Relaxed structures from a DFT study of Cu on W's site in free-standing monolayer 2H-WSe2

They can include metastable forms and reference structures, such as a clean host or a free molecule. Learned potentials proposed many of the starting structures, and made any amorphous part.

A slab (CuSe72W35, charge +2, net moment 3 μB), relaxed in r2SCAN+rVV10:
108
Lattice="19.7951 0 0 -9.8975 17.143 0 0 0 19" pbc="T T F"
Se 3.269 1.896 7.849
Se 6.594 1.909 7.831
Se 9.898 1.908 7.826
Se 13.201 1.909 7.833
Se -1.657 4.837 7.807
Se 1.656 4.837 7.806
Se 4.95 4.762 7.831
Se 8.248 4.76 7.834
Se 11.548 4.76 7.835
Se 14.845 4.762 7.832
Se -3.306 7.636 7.834
Se 3.306 7.636 7.833
Se 6.6 7.614 7.828
Se 9.898 7.61 7.831
Se 13.195 7.614 7.828
Se 0 7.652 7.833
Se -4.947 10.472 7.83
Se -1.649 10.488 7.829
Se 1.65 10.489 7.829
Se 4.948 10.473 7.83
Se 8.244 10.458 7.833
Se 11.551 10.458 7.832
Se -6.574 13.309 7.812
Se -3.293 13.332 7.835
Se 0.001 13.339 7.828
Se 3.294 13.332 7.836
Se 6.574 13.309 7.813
Se 9.898 13.301 7.83
Se -4.922 16.172 7.808
Se -1.647 16.196 7.835
Se 1.648 16.197 7.836
Se 4.922 16.173 7.81
Se 16.526 1.896 7.851
Se -0.001 2.017 7.872
Se -8.244 16.164 7.895
Se 8.244 16.164 7.898
W 6.589 0.005 9.499
W 9.898 0.014 9.499
W 13.206 0.005 9.501
Cu 0 0.142 9.503
W 4.941 2.857 9.499
W 8.25 2.852 9.499
W 11.546 2.852 9.5
W 14.854 2.858 9.501
W -1.665 2.987 9.501
W 1.665 2.987 9.5
W -3.304 5.728 9.5
W 0 5.745 9.5
W 3.304 5.728 9.499
W 6.594 5.715 9.499
W 9.897 5.711 9.5
W 13.201 5.715 9.5
W -1.654 8.591 9.5
W 1.654 8.591 9.499
W 4.959 8.573 9.5
W 8.247 8.558 9.5
W 11.549 8.558 9.5
W 14.836 8.573 9.5
W -6.594 11.419 9.5
W -3.3 11.426 9.499
W 0 11.439 9.5
W 3.3 11.426 9.5
W 6.594 11.419 9.501
W 9.898 11.404 9.5
W 8.219 14.191 9.501
W 11.577 14.191 9.499
W -4.949 14.287 9.499
W -1.643 14.288 9.499
W 1.644 14.288 9.5
W 4.95 14.287 9.501
W -6.528 17.101 9.499
W 6.528 17.102 9.502
Se 3.27 1.896 11.15
Se 0 2.022 11.133
Se -8.245 16.166 11.101
Se 8.246 16.167 11.102
Se 6.594 1.909 11.166
Se 9.897 1.908 11.173
Se 13.201 1.909 11.168
Se 16.526 1.896 11.152
Se -1.656 4.838 11.194
Se 1.656 4.838 11.194
Se 4.95 4.762 11.167
Se 8.247 4.759 11.165
Se 11.547 4.76 11.165
Se 14.845 4.763 11.169
Se -3.306 7.636 11.166
Se 3.306 7.636 11.166
Se 6.6 7.614 11.171
Se 9.897 7.61 11.169
Se 13.195 7.614 11.172
Se 0 7.652 11.167
Se -4.947 10.472 11.17
Se -1.649 10.489 11.17
Se 1.649 10.488 11.17
Se 4.947 10.472 11.17
Se 8.244 10.458 11.168
Se 11.551 10.458 11.168
Se -6.574 13.309 11.187
Se -3.293 13.332 11.163
Se 0 13.339 11.171
Se 3.293 13.332 11.164
Se 6.575 13.309 11.188
Se 9.898 13.302 11.17
Se -4.921 16.173 11.189
Se -1.648 16.197 11.163
Se 1.648 16.197 11.164
Se 4.921 16.173 11.192

A slab (CuSe72W35, charge +2, net moment 1 μB), relaxed in r2SCAN+rVV10:
108
Lattice="19.7951 0 0 -9.8975 17.143 0 0 0 19" pbc="T T F"
Se 8.05 16.077 7.662
Se 13.186 1.916 7.835
Se 16.534 1.928 7.83
Se 4.931 10.448 7.849
Se 8.251 10.462 7.835
Se 3.257 13.31 7.83
Se 6.522 13.254 7.767
Se 9.936 13.356 7.829
Se 1.616 16.19 7.849
Se 4.844 16.166 7.767
Se 6.584 1.911 7.911
Se 9.885 1.912 7.865
Se 4.947 4.747 7.911
Se -1.631 4.812 7.875
Se 1.657 4.771 7.919
Se 8.243 4.76 7.879
Se 11.545 4.767 7.86
Se 14.851 4.775 7.855
Se -3.297 7.626 7.876
Se 0.004 7.622 7.894
Se 3.299 7.61 7.887
Se 6.598 7.605 7.866
Se 9.9 7.616 7.86
Se 13.199 7.621 7.855
Se -4.942 10.476 7.875
Se -1.651 10.476 7.873
Se 1.636 10.465 7.866
Se 11.56 10.475 7.855
Se -6.546 13.326 7.875
Se -3.295 13.337 7.895
Se -0.017 13.328 7.865
Se -4.938 16.194 7.918
Se -1.658 16.196 7.887
Se 3.269 1.888 7.994
Se -0.008 1.872 8.073
Se -8.28 16.202 8.073
W 8.162 14.248 9.378
W 6.521 17.09 9.381
W 9.899 0.011 9.536
W 13.182 0.004 9.495
W 11.549 2.856 9.521
W 14.85 2.852 9.499
W -3.301 5.717 9.541
W 9.901 5.717 9.532
W 13.201 5.72 9.525
W -1.652 8.582 9.549
W 4.958 8.568 9.537
W 8.247 8.574 9.522
W 11.553 8.573 9.525
W 14.837 8.567 9.536
W -6.597 11.427 9.541
W -3.292 11.422 9.549
W -0.002 11.428 9.54
W 3.291 11.422 9.517
W 6.593 11.415 9.495
W 9.893 11.436 9.498
W 1.639 14.283 9.517
W 4.93 14.275 9.46
W 6.615 0.005 9.577
W 4.956 2.862 9.603
W 8.256 2.86 9.554
W -1.67 2.962 9.571
W 0.005 5.729 9.579
W 3.312 5.727 9.577
W 6.604 5.72 9.555
W 1.655 8.58 9.552
W -8.167 14.216 9.571
W -4.934 14.284 9.579
W -1.639 14.287 9.552
W 1.659 2.95 9.659
W -6.513 17.106 9.659
Cu 0.378 0.22 9.847
Se 8.313 16.23 10.946
Se 16.506 1.843 11.13
Se 6.586 13.344 11.13
Se 9.848 13.375 11.129
Se 4.951 16.175 11.131
Se 6.63 1.913 11.246
Se 9.918 1.911 11.209
Se 13.208 1.899 11.173
Se 14.839 4.744 11.189
Se 4.971 4.786 11.246
Se 8.265 4.772 11.214
Se 11.554 4.761 11.191
Se -3.311 7.626 11.207
Se 3.315 7.65 11.224
Se 6.613 7.634 11.209
Se 9.9 7.626 11.192
Se 13.19 7.616 11.202
Se -0.001 7.652 11.226
Se -4.949 10.463 11.207
Se -1.644 10.48 11.218
Se 1.657 10.491 11.207
Se 4.954 10.487 11.184
Se 8.248 10.489 11.174
Se 11.527 10.481 11.188
Se -3.272 13.318 11.226
Se 0.016 13.333 11.207
Se 3.308 13.339 11.166
Se -1.615 16.19 11.223
Se 1.662 16.191 11.184
Se 3.32 1.917 11.298
Se -0.007 2.087 11.338
Se -1.671 4.824 11.257
Se 1.672 4.858 11.287
Se -6.555 13.284 11.257
Se -8.094 16.094 11.337
Se -4.855 16.163 11.287

A slab (CuSe72W35, net moment 1 μB), relaxed in r2SCAN+rVV10:
108
Lattice="19.7951 0 0 -9.8975 17.143 0 0 0 19" pbc="T T F"
Se 8.123 16.109 7.679
Se 13.182 1.909 7.832
Se 16.508 1.938 7.817
Se 14.847 4.777 7.847
Se 4.939 10.46 7.845
Se 8.246 10.461 7.84
Se 3.277 13.319 7.829
Se 6.562 13.285 7.791
Se 9.934 13.324 7.832
Se 1.63 16.188 7.841
Se 4.889 16.178 7.785
Se 6.574 1.905 7.897
Se 9.883 1.907 7.859
Se 4.937 4.742 7.898
Se -1.637 4.809 7.862
Se 1.652 4.777 7.897
Se 8.236 4.756 7.872
Se 11.541 4.765 7.851
Se -3.297 7.631 7.857
Se 0.004 7.627 7.878
Se 3.299 7.615 7.876
Se 6.593 7.606 7.863
Se 9.896 7.613 7.854
Se 13.196 7.62 7.851
Se -4.941 10.474 7.859
Se -1.647 10.478 7.86
Se 1.645 10.472 7.856
Se 11.557 10.47 7.853
Se -6.56 13.326 7.868
Se -3.293 13.333 7.877
Se -0.006 13.33 7.855
Se -4.938 16.184 7.897
Se -1.654 16.192 7.873
Se 3.248 1.875 7.985
Se -8.271 16.183 8.018
Se -0.017 1.876 8.05
W 8.221 14.263 9.408
W 6.567 17.128 9.396
W 9.903 0.001 9.524
W 8.246 2.854 9.541
W 11.544 2.857 9.512
W 14.839 2.856 9.492
W 18.088 2.948 9.548
W -3.301 5.733 9.524
W 6.595 5.713 9.543
W 9.896 5.713 9.523
W 13.195 5.716 9.514
W -1.653 8.582 9.531
W 1.653 8.584 9.537
W 4.952 8.575 9.528
W 8.247 8.568 9.518
W 11.548 8.567 9.518
W 14.844 8.571 9.521
W -6.585 11.419 9.529
W -3.292 11.421 9.531
W 0.003 11.43 9.525
W 3.298 11.428 9.511
W 6.59 11.417 9.499
W 9.892 11.421 9.503
W -1.637 14.283 9.535
W 1.649 14.285 9.509
W 4.941 14.28 9.465
W 3.287 17.141 9.491
W 4.944 2.854 9.585
W 1.624 2.957 9.632
W 0.005 5.737 9.559
W 3.303 5.729 9.56
W 11.594 14.193 9.563
W -4.927 14.279 9.56
W -6.526 17.071 9.633
W -3.284 17.139 9.558
Cu 0.449 0.249 9.809
Se 8.385 16.273 10.939
Se 16.484 1.863 11.135
Se 6.606 13.356 11.13
Se 4.974 16.189 11.124
Se 6.615 1.904 11.226
Se 9.911 1.905 11.192
Se 13.2 1.899 11.165
Se -1.672 4.817 11.229
Se 4.956 4.776 11.227
Se 8.256 4.765 11.199
Se 11.55 4.759 11.181
Se 14.84 4.751 11.174
Se -3.308 7.63 11.193
Se 3.309 7.649 11.208
Se 6.604 7.628 11.195
Se 9.898 7.62 11.184
Se 13.193 7.615 11.185
Se -0.003 7.652 11.207
Se -4.943 10.463 11.194
Se -1.643 10.48 11.197
Se 1.657 10.493 11.192
Se 4.952 10.49 11.181
Se 8.242 10.479 11.173
Se 11.538 10.472 11.18
Se -6.557 13.283 11.234
Se -3.271 13.315 11.206
Se 0.018 13.333 11.191
Se 3.314 13.343 11.162
Se 9.856 13.339 11.152
Se -1.618 16.185 11.204
Se 1.665 16.188 11.176
Se 3.292 1.901 11.259
Se -0.023 2.083 11.321
Se 1.661 4.855 11.267
Se -8.104 16.082 11.309
Se -4.86 16.154 11.266

A slab (CuSe72W35, net moment 5 μB), relaxed in r2SCAN+rVV10:
108
Lattice="19.7951 0 0 -9.8975 17.143 0 0 0 19" pbc="T T F"
Se 3.297 1.905 7.842
Se 6.603 1.906 7.833
Se 9.899 1.907 7.831
Se 13.194 1.906 7.836
Se 16.499 1.903 7.847
Se -1.651 4.801 7.811
Se 1.651 4.801 7.81
Se 4.951 4.767 7.832
Se 8.249 4.764 7.833
Se 11.547 4.764 7.834
Se 14.845 4.766 7.835
Se -3.302 7.627 7.832
Se 0 7.634 7.834
Se 3.302 7.628 7.831
Se 6.6 7.621 7.831
Se 9.898 7.621 7.834
Se 13.196 7.62 7.832
Se -4.944 10.472 7.832
Se -1.647 10.479 7.83
Se 1.648 10.48 7.83
Se 4.944 10.473 7.833
Se 8.246 10.475 7.835
Se 11.549 10.476 7.835
Se -6.566 13.315 7.812
Se -3.288 13.329 7.835
Se 0.001 13.333 7.831
Se 3.288 13.329 7.837
Se 6.566 13.315 7.814
Se 9.897 13.34 7.846
Se -4.915 16.174 7.811
Se -1.642 16.191 7.832
Se 1.643 16.191 7.834
Se 4.915 16.174 7.814
Se 0 1.936 7.885
Se -8.222 16.176 7.885
Se 8.22 16.177 7.888
Cu 0.002 0.001 9.5
W 9.897 0.004 9.499
W -1.68 2.943 9.5
W 1.681 2.942 9.498
W 4.955 2.862 9.497
W 8.251 2.858 9.497
W 11.545 2.858 9.499
W 14.841 2.862 9.5
W -3.297 5.726 9.499
W 0 5.727 9.498
W 3.298 5.726 9.497
W 6.599 5.719 9.497
W 9.898 5.716 9.498
W 13.196 5.719 9.499
W -4.951 8.572 9.498
W -1.652 8.581 9.498
W 1.653 8.581 9.498
W 4.951 8.572 9.498
W 8.246 8.571 9.498
W 11.549 8.571 9.498
W -6.588 11.427 9.499
W -3.294 11.424 9.498
W 0 11.43 9.498
W 3.294 11.424 9.499
W 6.588 11.427 9.5
W 9.897 11.424 9.5
W -8.189 14.219 9.5
W 8.19 14.218 9.502
W -4.939 14.282 9.498
W -1.641 14.286 9.498
W 1.641 14.286 9.5
W 4.939 14.282 9.501
W -6.511 17.13 9.498
W -3.291 17.138 9.498
W 3.291 17.138 9.501
W 6.508 17.128 9.502
Se 0 1.937 11.113
Se -8.22 16.177 11.114
Se 8.221 16.176 11.116
Se 3.298 1.906 11.153
Se 6.602 1.907 11.162
Se 9.897 1.908 11.165
Se 13.193 1.907 11.165
Se 16.5 1.905 11.155
Se -1.65 4.803 11.186
Se 1.651 4.802 11.184
Se 4.951 4.767 11.161
Se 8.248 4.764 11.162
Se 11.547 4.764 11.163
Se 14.845 4.768 11.164
Se -3.301 7.628 11.164
Se 0 7.634 11.161
Se 3.302 7.627 11.163
Se 6.599 7.62 11.164
Se 9.898 7.62 11.163
Se 13.196 7.62 11.165
Se -4.944 10.472 11.164
Se -1.647 10.479 11.166
Se 1.647 10.479 11.166
Se 4.944 10.471 11.165
Se 8.246 10.474 11.164
Se 11.55 10.475 11.163
Se -6.564 13.315 11.186
Se -3.287 13.328 11.161
Se 0 13.332 11.167
Se 3.287 13.328 11.163
Se 6.565 13.314 11.188
Se 9.898 13.339 11.155
Se -4.915 16.175 11.185
Se -1.643 16.191 11.164
Se 1.642 16.191 11.166
Se 4.914 16.174 11.19

A slab (CuSe72W35, net moment 3 μB), relaxed in r2SCAN+rVV10:
108
Lattice="19.7951 0 0 -9.8975 17.143 0 0 0 19" pbc="T T F"
Se 8.121 16.117 7.698
Se 16.509 1.935 7.845
Se 8.246 10.463 7.85
Se 3.277 13.321 7.845
Se 6.559 13.289 7.802
Se 9.93 13.329 7.844
Se 4.891 16.18 7.803
Se 6.576 1.904 7.907
Se 9.883 1.906 7.873
Se 13.184 1.91 7.85
Se 4.936 4.743 7.907
Se -1.637 4.803 7.871
Se 1.649 4.778 7.905
Se 8.236 4.755 7.883
Se 11.541 4.763 7.865
Se 14.847 4.776 7.861
Se -3.296 7.63 7.869
Se 0.004 7.626 7.889
Se 3.298 7.614 7.887
Se 6.592 7.606 7.873
Se 9.895 7.613 7.865
Se 13.197 7.619 7.861
Se -4.938 10.473 7.869
Se -1.647 10.478 7.872
Se 1.644 10.472 7.868
Se 4.938 10.46 7.857
Se 11.559 10.47 7.861
Se -6.555 13.322 7.869
Se -3.291 13.333 7.889
Se -0.007 13.331 7.868
Se -4.936 16.183 7.904
Se -1.654 16.192 7.886
Se 1.63 16.189 7.857
Se -0.018 1.889 8.024
Se 3.253 1.878 7.979
Se -8.267 16.179 8.017
W 8.214 14.258 9.422
W 6.558 17.128 9.424
W 9.9 0.002 9.539
W 11.543 2.857 9.527
W 14.838 2.859 9.512
W -3.3 5.733 9.538
W 9.896 5.713 9.535
W 13.194 5.717 9.527
W -1.653 8.582 9.543
W 1.653 8.583 9.548
W 4.952 8.573 9.539
W 8.245 8.568 9.527
W 11.548 8.568 9.527
W 14.844 8.57 9.532
W -6.583 11.419 9.538
W -3.292 11.421 9.543
W 0.002 11.43 9.538
W 3.297 11.427 9.524
W 6.589 11.42 9.51
W 9.895 11.42 9.512
W -1.638 14.283 9.548
W 1.647 14.285 9.524
W 4.942 14.282 9.482
W 3.287 17.14 9.51
W 1.626 2.948 9.627
W 4.942 2.854 9.591
W 8.245 2.854 9.553
W -1.701 2.954 9.569
W 0.001 5.734 9.569
W 3.301 5.727 9.57
W 6.594 5.713 9.553
W -8.189 14.193 9.566
W -4.931 14.277 9.568
W -6.531 17.078 9.627
W -3.288 17.139 9.57
Cu 0.41 0.236 9.791
Se 8.367 16.259 10.978
Se 6.604 13.353 11.147
Se 4.968 16.186 11.146
Se 6.611 1.904 11.236
Se 9.908 1.905 11.206
Se 13.198 1.899 11.181
Se 16.48 1.865 11.157
Se -1.674 4.825 11.247
Se 4.955 4.773 11.236
Se 8.254 4.766 11.211
Se 11.549 4.761 11.194
Se 14.839 4.757 11.189
Se -3.309 7.631 11.205
Se 3.308 7.646 11.218
Se 6.604 7.628 11.206
Se 9.897 7.621 11.194
Se 13.192 7.616 11.195
Se -0.003 7.65 11.218
Se -4.943 10.462 11.205
Se -1.643 10.48 11.21
Se 1.657 10.491 11.205
Se 4.953 10.489 11.192
Se 8.244 10.48 11.182
Se 11.539 10.473 11.189
Se -6.556 13.282 11.246
Se -3.274 13.316 11.217
Se 0.017 13.333 11.205
Se 3.313 13.342 11.175
Se 9.856 13.341 11.155
Se -1.622 16.185 11.218
Se 1.662 16.188 11.192
Se 3.288 1.898 11.26
Se -0.029 2.059 11.302
Se 1.657 4.843 11.271
Se -8.131 16.091 11.296
Se -4.874 16.157 11.27

A slab (CuSe72W35, net moment 1 μB), relaxed in r2SCAN+rVV10:
108
Lattice="19.7951 0 0 -9.8975 17.143 0 0 0 19" pbc="T T F"
Se 3.288 1.904 7.738
Se -0.028 2.087 7.678
Se 1.656 4.858 7.731
Se -8.107 16.084 7.687
Se -4.863 16.157 7.732
Se 6.612 1.907 7.772
Se 9.908 1.907 7.808
Se 13.197 1.901 7.837
Se -1.677 4.82 7.77
Se 4.953 4.779 7.77
Se 8.253 4.768 7.799
Se 11.546 4.762 7.819
Se 14.835 4.754 7.827
Se -3.313 7.633 7.806
Se 6.601 7.631 7.803
Se 9.894 7.623 7.815
Se 13.189 7.617 7.815
Se -0.007 7.655 7.791
Se 3.305 7.652 7.79
Se -4.947 10.465 7.804
Se -1.646 10.483 7.801
Se 1.654 10.496 7.806
Se 4.949 10.494 7.818
Se 8.238 10.482 7.826
Se 11.533 10.475 7.819
Se -6.561 13.286 7.764
Se -3.274 13.317 7.792
Se 0.015 13.337 7.808
Se 3.311 13.347 7.838
Se 9.85 13.342 7.848
Se -1.621 16.188 7.794
Se 1.663 16.191 7.824
Se 16.48 1.866 7.867
Se 6.602 13.359 7.871
Se 4.971 16.192 7.878
Se 8.384 16.278 8.064
Cu 0.448 0.255 9.188
W 6.609 -0.002 9.44
W 4.94 2.857 9.412
W 1.62 2.96 9.366
W 0.001 5.74 9.439
W 3.299 5.732 9.437
W 11.59 14.196 9.436
W -4.931 14.282 9.438
W -6.53 17.074 9.364
W 9.899 0.004 9.475
W 13.181 0.001 9.51
W 8.242 2.857 9.458
W 11.54 2.86 9.488
W 14.835 2.859 9.51
W 18.084 2.952 9.453
W -3.306 5.736 9.475
W 6.591 5.716 9.455
W 9.892 5.716 9.476
W 13.191 5.719 9.486
W -1.657 8.585 9.467
W 1.649 8.587 9.461
W 4.948 8.577 9.47
W 8.243 8.571 9.481
W 11.544 8.57 9.481
W 14.84 8.574 9.477
W -6.589 11.422 9.47
W -3.296 11.424 9.467
W -0.001 11.433 9.473
W 3.294 11.431 9.488
W 6.586 11.42 9.501
W 9.888 11.424 9.496
W -1.641 14.286 9.464
W 1.645 14.287 9.491
W 4.937 14.283 9.536
W 8.217 14.266 9.593
W 6.564 17.131 9.606
Se -0.022 1.879 10.948
Se 3.244 1.878 11.012
Se -8.276 16.187 10.979
Se 6.569 1.908 11.101
Se 9.878 1.91 11.14
Se 4.932 4.744 11.099
Se -1.641 4.813 11.138
Se 1.648 4.779 11.101
Se 8.232 4.759 11.127
Se 11.536 4.768 11.149
Se -3.301 7.635 11.142
Se 0.001 7.63 11.12
Se 3.295 7.618 11.122
Se 6.589 7.608 11.135
Se 9.892 7.616 11.145
Se 13.192 7.624 11.149
Se -4.944 10.478 11.14
Se -1.651 10.481 11.138
Se 1.64 10.474 11.142
Se 11.554 10.473 11.146
Se -6.564 13.329 11.131
Se -3.297 13.336 11.121
Se -0.011 13.333 11.144
Se -4.943 16.188 11.101
Se -1.659 16.195 11.126
Se 13.177 1.913 11.17
Se 16.504 1.942 11.185
Se 14.843 4.781 11.154
Se 4.934 10.462 11.154
Se 8.242 10.464 11.16
Se 3.272 13.321 11.171
Se 6.558 13.287 11.21
Se 9.931 13.327 11.167
Se 1.625 16.191 11.16
Se 4.884 16.18 11.217
Se 8.119 16.112 11.322

A slab (CuSe72W35, charge +1, net moment 2 μB), relaxed in r2SCAN+rVV10:
108
Lattice="19.7951 0 0 -9.8975 17.143 0 0 0 19" pbc="T T F"
Se 8.095 16.078 7.683
Se 13.192 1.908 7.835
Se 16.546 1.923 7.83
Se 4.934 10.454 7.849
Se 8.246 10.452 7.842
Se 3.266 13.313 7.834
Se 6.549 13.267 7.79
Se 9.931 13.313 7.833
Se 4.862 16.163 7.78
Se 6.58 1.908 7.906
Se 9.887 1.907 7.867
Se 4.945 4.749 7.905
Se -1.631 4.826 7.866
Se 1.664 4.798 7.904
Se 8.242 4.755 7.879
Se 11.547 4.761 7.859
Se 14.855 4.768 7.85
Se -3.298 7.634 7.866
Se 0.005 7.637 7.884
Se 3.302 7.621 7.883
Se 6.597 7.603 7.869
Se 9.9 7.608 7.859
Se 13.2 7.616 7.854
Se -4.945 10.479 7.866
Se -1.653 10.484 7.869
Se 1.639 10.474 7.865
Se 11.559 10.464 7.857
Se -6.573 13.334 7.875
Se -3.303 13.34 7.888
Se -0.016 13.333 7.864
Se -4.949 16.193 7.907
Se -1.663 16.196 7.885
Se 1.621 16.189 7.851
Se 0.008 1.944 8.017
Se 3.263 1.891 7.978
Se -8.301 16.205 8.03
W 8.212 14.228 9.415
W 6.563 17.073 9.381
W 9.897 0.006 9.535
W 13.187 0.001 9.497
W 14.856 2.845 9.494
W 11.554 2.851 9.52
W -3.3 5.728 9.531
W 9.902 5.71 9.531
W 13.205 5.712 9.521
W -1.653 8.588 9.54
W 1.655 8.588 9.546
W 4.955 8.574 9.536
W 8.25 8.563 9.524
W 11.552 8.562 9.524
W 14.839 8.572 9.529
W -6.593 11.421 9.536
W -3.299 11.426 9.541
W -0.004 11.434 9.535
W 3.295 11.426 9.519
W 6.588 11.408 9.502
W 9.893 11.412 9.508
W -1.645 14.287 9.546
W 1.643 14.282 9.517
W 4.932 14.274 9.469
W 6.603 0.003 9.57
W 4.95 2.861 9.593
W 8.253 2.855 9.551
W -1.658 2.971 9.557
W 1.653 2.971 9.633
W 0.007 5.747 9.566
W 3.313 5.738 9.57
W 6.602 5.714 9.552
W 11.576 14.203 9.569
W -4.943 14.286 9.568
W -6.543 17.096 9.629
Cu 0.366 0.279 9.799
Se 8.347 16.23 10.957
Se 16.525 1.844 11.119
Se 6.593 13.339 11.138
Se 4.968 16.18 11.129
Se 6.619 1.909 11.238
Se 9.917 1.906 11.204
Se 13.216 1.896 11.172
Se 14.848 4.739 11.179
Se -1.669 4.838 11.239
Se 4.965 4.781 11.239
Se 8.263 4.766 11.211
Se 11.558 4.756 11.188
Se -3.311 7.632 11.199
Se 6.609 7.628 11.205
Se 9.902 7.616 11.192
Se 13.195 7.61 11.193
Se -0.002 7.661 11.218
Se 3.313 7.655 11.22
Se -4.95 10.466 11.202
Se -1.649 10.486 11.209
Se 1.654 10.496 11.202
Se 4.951 10.487 11.19
Se 8.242 10.472 11.179
Se 11.537 10.466 11.187
Se -6.573 13.29 11.24
Se -3.283 13.322 11.216
Se 0.011 13.336 11.202
Se 3.309 13.34 11.17
Se 9.852 13.323 11.16
Se -1.626 16.189 11.217
Se 1.663 16.189 11.183
Se 3.302 1.91 11.27
Se -0.004 2.107 11.317
Se 1.671 4.869 11.273
Se -8.151 16.106 11.292
Se -4.885 16.165 11.27

A slab (CuSe72W35, charge +1), relaxed in r2SCAN+rVV10:
108
Lattice="19.7951 0 0 -9.8975 17.143 0 0 0 19" pbc="T T F"
Se 0.001 2.101 7.628
Se -1.679 4.847 7.74
Se 1.681 4.846 7.74
Se 3.317 1.865 7.787
Se 6.613 1.895 7.826
Se 9.898 1.904 7.83
Se 13.183 1.894 7.825
Se 16.479 1.866 7.784
Se 4.966 4.77 7.803
Se 8.255 4.765 7.83
Se 11.541 4.765 7.83
Se 14.83 4.771 7.803
Se -3.313 7.646 7.814
Se 3.314 7.646 7.815
Se 6.613 7.632 7.839
Se 13.184 7.633 7.839
Se 0.001 7.661 7.795
Se -1.652 10.491 7.835
Se 1.654 10.491 7.835
Se 0.001 13.335 7.844
Se -1.641 16.185 7.844
Se 1.642 16.185 7.844
Se 9.898 7.633 7.853
Se -4.957 10.484 7.858
Se 4.959 10.484 7.858
Se 8.266 10.5 7.89
Se 11.53 10.501 7.891
Se -6.605 13.337 7.905
Se -3.299 13.329 7.867
Se 3.301 13.329 7.866
Se 6.607 13.337 7.904
Se -4.907 16.151 7.855
Se 4.907 16.151 7.853
Se 9.898 13.402 8.01
Se -8.293 16.25 8.107
Se 8.295 16.252 8.106
W -1.644 2.912 9.344
W 1.643 2.912 9.345
W 0.001 5.732 9.424
W 6.613 0.001 9.511
W 9.898 0.007 9.508
W 13.183 0.001 9.51
W 4.946 2.86 9.464
W 8.251 2.857 9.496
W 11.546 2.857 9.495
W 14.851 2.859 9.463
W -3.307 5.726 9.46
W 3.309 5.726 9.46
W 6.599 5.715 9.49
W 9.898 5.715 9.503
W 13.197 5.715 9.49
W -1.649 8.575 9.483
W 1.651 8.576 9.483
W 4.952 8.567 9.504
W 8.248 8.571 9.527
W 11.549 8.571 9.527
W 14.845 8.567 9.504
W -3.292 11.419 9.521
W 0.001 11.428 9.507
W 3.293 11.419 9.52
W -1.639 14.283 9.518
W 1.64 14.284 9.518
W -6.489 17.13 9.537
W 6.49 17.131 9.533
W -6.589 11.415 9.551
W 6.59 11.415 9.55
W 9.898 11.432 9.591
W -4.932 14.27 9.558
W 4.935 14.271 9.556
W -8.156 14.253 9.673
W 8.157 14.252 9.671
Cu 9.899 16.62 9.893
Se 0 1.762 10.889
Se 3.25 1.932 11.1
Se 16.547 1.932 11.098
Se -1.631 4.747 11.085
Se 1.632 4.748 11.085
Se 4.939 4.757 11.139
Se 14.858 4.757 11.138
Se 0.001 7.6 11.131
Se 6.587 1.923 11.157
Se 9.898 1.915 11.169
Se 13.21 1.923 11.157
Se 8.244 4.761 11.161
Se 11.552 4.761 11.161
Se -3.288 7.604 11.15
Se 3.289 7.604 11.151
Se 6.591 7.602 11.175
Se 9.898 7.604 11.185
Se 13.206 7.602 11.175
Se -4.924 10.445 11.193
Se 4.926 10.445 11.192
Se 8.235 10.45 11.221
Se 11.561 10.45 11.222
Se -1.638 10.457 11.172
Se 1.64 10.458 11.172
Se -3.264 13.316 11.198
Se 0.001 13.325 11.185
Se 3.266 13.316 11.197
Se -4.885 16.184 11.225
Se -1.635 16.197 11.178
Se 1.637 16.197 11.178
Se 4.889 16.185 11.223
Se -6.508 13.259 11.271
Se 6.51 13.26 11.27
Se 9.897 13.317 11.294
Se -8.034 16.09 11.372
Se 8.038 16.091 11.368
